Relaxed point defects in YTaPt6 (P4/mmm)

Each is one defect in a periodic cell, named by the atoms that it adds and removes. Nearby atoms may have rearranged, and its site needn't be the most stable one. Unless it was free, the lattice is the bulk crystal's, which may come from another functional.

One interstitial Br atom (BrPt48Ta8Y8), relaxed in r2SCAN with the lattice free:
65
Lattice="0 -8.1623 8.1367 -8.1623 0 8.1367 16.3245 -16.3245 -16.2734" pbc="T T T"
Pt 14.232 -16.384 -14.099
Pt 14.314 -18.393 -12.198
Pt 12.247 -14.302 -10.323
Y 12.25 -16.329 -8.146
Pt 10.214 -14.292 -8.142
Pt 12.195 -22.509 -5.963
Pt 10.189 -20.41 -5.966
Pt 8.169 -18.39 -5.966
Pt 10.268 -16.384 -5.963
Pt 8.169 -14.704 -6.003
Br 8.169 -12.248 -5.964
Pt 6.07 -8.112 -5.963
Pt 10.187 -22.428 -4.062
Ta 12.193 -20.41 -4.058
Pt 10.187 -18.393 -4.062
Ta 8.169 -16.387 -4.058
Pt 6.139 -14.278 -4.098
Pt 6.139 -10.218 -4.098
Pt 10.24 -20.41 -2.17
Pt 8.169 -18.339 -2.17
Pt 6.115 -16.332 -2.186
Pt 8.169 -14.354 -2.152
Pt 6.064 -12.248 -2.152
Pt 4.085 -10.194 -2.186
Pt 4.091 -6.14 -2.186
Y 8.169 -20.41 -0.336
Pt 6.125 -18.366 -0.005
Pt 6.13 -14.287 -0.004
Y 4.121 -12.248 -0.033
Pt 2.052 -10.203 -0.005
Y 4.088 -8.167 -0.009
Pt 2.046 -6.125 -0.004
Y 0.007 -4.086 0.006
Pt 5.713 -20.41 2.133
Pt 2.463 -12.248 2.133
Pt 0.007 -9.792 2.133
Pt 4.033 -18.311 2.174
Pt 4.143 -14.347 2.174
Pt 2.106 -8.112 2.174
Pt 0.007 -6.105 2.17
Pt -2.013 -4.086 2.17
Ta 4.088 -16.329 4.036
Pt 2.037 -14.278 4.038
Pt 2.037 -10.218 4.038
Ta 0.007 -8.109 4.079
Pt -2.011 -6.103 4.075
Ta -4.016 -4.086 4.079
Ta 0.007 -12.248 4.554
Pt 2.061 -16.332 5.951
Pt 2.113 -12.248 5.985
Pt 0.007 -10.142 5.985
Pt -2.047 -8.163 5.951
Pt 0.007 -6.157 5.967
Pt -2.064 -4.086 5.967
Pt -4.071 -2.032 5.951
Y 0.007 -16.296 8.104
Pt -2.033 -10.208 8.132
Y 0.007 -8.2 8.104
Pt -2.038 -6.13 8.132
Y -4.107 -4.086 8.104
Pt -6.116 -2.046 8.132
Pt -4.019 -10.149 10.311
Ta -4.074 -8.167 12.173
Ta -8.155 -4.086 12.198
Pt -6.101 -8.163 14.087
